Relaxed surfaces of CsSbAl2Te2 (P42/mmc)

Miller indices refer to the conventional cell with roughly a = 4.2 Å, c = 21.6 Å. A slab's termination, or an adsorbate's site, needn't be the most stable one. Unless it was free, the lattice is the bulk crystal's, which may come from another functional.

A (001) slab (8 Al, 4 Cs, 4 Sb and 8 Te atoms), relaxed in r2SCAN+rVV10:
24
Lattice="6.0106 0 0 0 6.0106 0 0 0 37.9478" pbc="T T F"
Cs 0 0 8.267
Te 3.005 0 10.286
Te 0 3.005 10.286
Al 1.527 1.527 11.861
Al 4.484 4.484 11.861
Sb 0 0 13.4
Sb 3.005 3.005 13.457
Al 4.521 1.49 14.995
Al 1.49 4.521 14.995
Te 3.005 0 16.573
Te 0 3.005 16.573
Cs 0 0 18.977
Cs 3.005 3.005 18.971
Te 3.005 0 21.375
Te 0 3.005 21.375
Al 4.495 1.515 22.953
Al 1.515 4.495 22.953
Sb 0 0 24.49
Sb 3.005 3.005 24.548
Al 1.479 1.479 26.087
Al 4.532 4.532 26.087
Te 3.005 0 27.661
Te 0 3.005 27.661
Cs 3.005 3.005 29.681

A (118) slab (24 Al, 12 Cs, 12 Sb and 24 Te atoms), relaxed in r2SCAN+rVV10 with the first 24 atoms held:
72
Lattice="6.0106 0 0 0 32.2988 0 0 0 26.9792" pbc="T T F"
Te 0 10.985 12.204
Te 0 27.134 12.204
Al 4.508 13.136 12.351
Al 1.503 29.286 12.351
Cs 0 7.201 12.486
Sb 0 15.276 12.486
Cs 0 23.35 12.486
Sb 0 31.425 12.486
Al 1.503 1.266 12.621
Al 4.508 17.415 12.621
Te 0 3.417 12.769
Te 0 19.567 12.769
Te 3.005 8.748 14.21
Te 3.005 24.897 14.21
Al 1.503 10.899 14.358
Al 4.508 27.048 14.358
Cs 3.005 4.964 14.493
Sb 3.005 13.039 14.493
Cs 3.005 21.113 14.493
Sb 3.005 29.188 14.493
Al 1.503 15.178 14.628
Al 4.508 31.328 14.628
Te 3.005 1.18 14.776
Te 3.005 17.33 14.776
Sb 5.811 3.659 8.039
Te 0.276 15.533 8.03
Sb 0.199 19.809 8.039
Te 5.734 31.682 8.03
Cs 0.139 11.772 8.26
Cs 5.872 27.921 8.26
Te 0.315 7.962 8.533
Te 5.696 24.112 8.533
Al 1 1.486 8.778
Al 5.011 17.635 8.778
Al 1.202 5.674 8.96
Al 4.809 21.824 8.96
Te 3.136 13.184 10.094
Te 2.875 29.333 10.094
Al 1.568 15.283 10.306
Al 4.442 31.432 10.306
Cs 3.202 9.353 10.377
Cs 2.808 25.502 10.377
Sb 3.01 1.351 10.455
Al 4.637 3.47 10.463
Sb 3 17.5 10.455
Al 1.374 19.619 10.463
Te 3.124 5.622 10.697
Te 2.887 21.771 10.697
Te 5.892 6.543 16.282
Te 0.118 22.693 16.282
Al 4.379 8.695 16.516
Sb 6.006 10.815 16.524
Al 1.631 24.845 16.516
Sb 0.005 26.964 16.524
Cs 5.814 2.812 16.602
Cs 0.197 18.962 16.602
Al 4.574 13.032 16.673
Al 1.437 29.181 16.673
Te 0.13 15.131 16.885
Te 5.88 31.28 16.885
Al 1.803 6.491 18.019
Al 4.207 22.64 18.019
Al 2.005 10.679 18.201
Al 4.005 26.829 18.201
Te 2.691 4.203 18.447
Te 3.32 20.352 18.447
Cs 2.866 0.393 18.719
Cs 3.144 16.543 18.719
Sb 3.205 8.506 18.94
Te 3.281 12.782 18.95
Sb 2.806 24.655 18.94
Te 2.729 28.931 18.95

A (001) slab (16 Al, 8 Cs, 8 Sb and 16 Te atoms), relaxed in r2SCAN+rVV10 with the first 26 atoms held:
48
Lattice="6.0106 0 0 0 6.0106 0 0 0 59.5157" pbc="T T F"
Cs 0 0 18.974
Cs 3.005 3.005 18.974
Te 3.005 0 21.29
Te 0 3.005 21.29
Al 4.508 1.503 22.837
Al 1.503 4.508 22.837
Sb 0 0 24.366
Sb 3.005 3.005 24.366
Al 1.503 1.503 25.895
Al 4.508 4.508 25.895
Te 3.005 0 27.441
Te 0 3.005 27.441
Cs 0 0 29.758
Cs 3.005 3.005 29.758
Te 3.005 0 32.074
Te 0 3.005 32.074
Al 1.503 1.503 33.621
Al 4.508 4.508 33.621
Sb 0 0 35.15
Sb 3.005 3.005 35.15
Al 4.508 1.503 36.679
Al 1.503 4.508 36.679
Te 3.005 0 38.225
Te 0 3.005 38.225
Cs 0 0 40.542
Cs 3.005 3.005 40.542
Cs 0 0 8.267
Te 3.005 0 10.286
Te 0 3.005 10.286
Al 1.527 1.527 11.861
Al 4.484 4.484 11.861
Sb 0 0 13.4
Sb 3.005 3.005 13.457
Al 4.521 1.49 14.995
Al 1.49 4.521 14.995
Te 3.005 0 16.573
Te 0 3.005 16.573
Te 3.005 0 42.942
Te 0 3.005 42.942
Al 4.495 1.515 44.52
Al 1.515 4.495 44.52
Sb 0 0 46.058
Sb 3.005 3.005 46.116
Al 1.479 1.479 47.655
Al 4.532 4.532 47.655
Te 3.005 0 49.229
Te 0 3.005 49.229
Cs 3.005 3.005 51.249
